Relaxed surfaces of AgCdGaTe3 (C2221)

Miller indices refer to the conventional cell with roughly a = 18.8 Å, b = 6.3 Å, c = 6.3 Å. A slab's termination, or an adsorbate's site, needn't be the most stable one. Unless it was free, the lattice is the bulk crystal's, which may come from another functional.

A (110) slab (4 Ag, 4 Cd, 4 Ga and 12 Te atoms), relaxed in r2SCAN+rVV10:
24
Lattice="6.3294 0 0 0 9.8268 0 0 0 27.5704" pbc="T T F"
Te 4.277 5.152 8.178
Ag 6.28 6.799 8.516
Te 1.819 8.417 9.38
Cd 5.976 3.676 9.835
Te 4.907 1.096 10.006
Ga 3.208 6.355 10.263
Ga 0.072 9.148 11.25
Te 1.803 4.395 11.391
Cd 3.278 2.032 12.079
Te 4.854 7.189 12.168
Te 1.472 0.256 13.272
Ag 0.034 5.184 13.397
Ag 3.199 8.133 14.173
Te 4.637 3.234 14.298
Te 1.689 6.128 15.403
Cd 0.113 1.458 15.491
Te 4.967 8.923 16.179
Ga 3.237 4.17 16.32
Ga 0.044 6.962 17.308
Te 1.742 2.395 17.565
Cd 2.811 9.642 17.736
Te 4.983 4.9 18.19
Ag 3.115 6.519 19.055
Te 1.112 8.165 19.392

A (310) slab (6 Ag, 6 Cd, 6 Ga and 18 Te atoms), relaxed in r2SCAN+rVV10:
36
Lattice="6.3294 0 0 0 13.4009 0 0 0 25.7012" pbc="T T F"
Te 4.834 7.718 6.763
Te 4.919 11.936 7.117
Te 4.442 3.11 7.197
Ga 5.976 9.679 7.828
Ag 5.761 5.429 7.916
Cd 5.978 0.985 8.041
Ag 3.566 7.326 9.176
Cd 3.187 11.896 9.345
Te 1.649 9.542 9.445
Ga 3.244 3.137 9.486
Te 1.659 5.249 9.545
Te 1.81 0.909 9.736
Te 4.803 3.061 11.641
Te 4.958 7.324 11.598
Ga 0.112 5.149 11.687
Ag 6.3 0.727 11.838
Te 4.686 11.886 11.789
Cd 0.138 9.708 11.859
Cd 3.303 7.264 13.842
Ag 3.136 2.843 13.864
Te 1.521 5.086 13.912
Ga 3.277 11.822 14.014
Te 1.638 0.51 14.06
Te 1.793 9.648 14.103
Te 4.974 2.662 15.965
Ga 0.079 0.434 16.216
Te 4.823 11.723 16.156
Te 4.813 7.429 16.256
Cd 0.022 5.076 16.356
Ag 0.401 9.646 16.526
Cd 2.813 2.586 17.66
Ag 2.596 11.543 17.786
Ga 2.811 7.292 17.874
Te 1.278 0.461 18.504
Te 1.754 5.036 18.584
Te 1.669 9.254 18.938

A (011) slab (10 Ag, 10 Cd, 10 Ga and 30 Te atoms), relaxed in r2SCAN+rVV10:
60
Lattice="9.0316 0 0 0 18.5676 0 0 0 23.6427" pbc="T T F"
Te 8.886 2.949 6.694
Te 4.664 9.352 6.734
Te 4.291 15.541 7.035
Te 0.062 15.646 7.16
Te 4.466 2.917 7.443
Te 8.936 9.182 7.369
Cd 1.967 4.137 7.905
Cd 6.885 4.288 7.946
Ag 2.425 10.281 7.943
Ga 6.665 10.363 7.873
Ag 6.631 16.635 7.915
Ga 2.239 16.746 7.959
Ag 4.418 8.234 9.241
Ag 8.897 1.938 9.256
Te 2.184 6.429 9.473
Te 6.679 12.36 9.503
Cd 8.967 14.037 9.453
Cd 4.46 14.117 9.451
Te 2.143 0.175 9.592
Te 6.715 6.481 9.627
Ga 8.991 7.832 9.613
Te 6.673 0.157 9.67
Ga 4.433 1.537 9.652
Te 2.223 12.387 9.673
Te 4.339 3.088 11.825
Te 8.968 3.088 11.817
Cd 6.654 4.709 11.821
Cd 2.138 4.877 11.821
Te 4.291 9.341 11.829
Te 9.016 9.341 11.814
Ag 6.654 10.809 11.821
Ga 2.138 10.902 11.821
Te 4.528 15.644 11.84
Te 8.779 15.644 11.802
Ag 2.138 17.069 11.821
Ga 6.654 17.216 11.821
Te 6.634 0.157 13.973
Ga 8.874 1.537 13.991
Te 6.592 6.481 14.015
Ga 4.316 7.832 14.029
Te 2.052 12.387 13.97
Te 2.133 0.175 14.051
Te 6.628 12.36 14.14
Te 2.092 6.429 14.17
Cd 4.34 14.037 14.19
Cd 8.847 14.117 14.192
Ag 4.41 1.938 14.387
Ag 8.889 8.234 14.402
Cd 2.308 4.137 15.737
Cd 6.422 4.288 15.696
Ag 1.85 10.281 15.7
Ag 6.676 16.635 15.727
Ga 2.036 16.746 15.684
Ga 6.643 10.363 15.77
Te 8.841 2.917 16.2
Te 4.371 9.182 16.274
Te 4.213 15.646 16.483
Te 9.016 15.541 16.607
Te 4.421 2.949 16.949
Te 8.643 9.352 16.909

A (100) slab (4 Ag, 4 Cd, 4 Ga and 12 Te atoms), relaxed in r2SCAN+rVV10:
24
Lattice="6.3294 0 0 0 6.4427 0 0 0 32.724" pbc="T T F"
Te 4.322 1.736 8.639
Te 2.007 4.707 8.639
Cd 0 0 8.787
Ag 0 3.221 9.989
Ga 3.165 0 10.269
Te 1.523 1.518 11.7
Te 4.807 4.925 11.7
Ga 0 0 13.22
Ag 3.165 3.221 13.175
Te 4.835 1.586 14.689
Te 1.494 4.857 14.689
Cd 3.165 0 16.291
Cd 0 3.221 16.433
Te 1.671 1.636 18.035
Te 4.659 4.807 18.035
Ag 0 0 19.549
Ga 3.165 3.221 19.504
Te 4.687 1.704 21.024
Te 1.642 4.739 21.024
Ga 0 3.221 22.455
Ag 3.165 0 22.735
Cd 3.165 3.221 23.937
Te 1.157 1.485 24.085
Te 5.172 4.957 24.085
